Relaxed crystal structures

Sr2(NO3)(OH)3 (P-62m), relaxed in PBE:
{"group": "P-62m", "cell": {"a": 6.699, "c": 3.595}, "sites": [["Sr", "2c", "1/3", "2/3", 0], ["N", "1a", 0, 0, 0], ["H", "3g", 0.3114, 0, 0.5], ["O", "3f", 0.8116, 0, 0], ["O", "3g", 0.4565, 0, 0.5]]}

MgSO4·H2O (C2/c), relaxed in PBE:
{"group": "C2/c", "cell": {"a": 6.8, "b": 7.955, "c": 7.768, "beta": 117.09}, "sites": [["Mg", "4b", 0, 0.5, 0], ["S", "4e", 0, 0.1659, 0.25], ["O", "8f", 0.174, 0.0596, 0.3971], ["O", "8f", 0.1042, 0.2761, 0.1564], ["O", "4e", 0, 0.6296, 0.25], ["H", "8f", 0.1326, 0.7037, 0.2916]]}
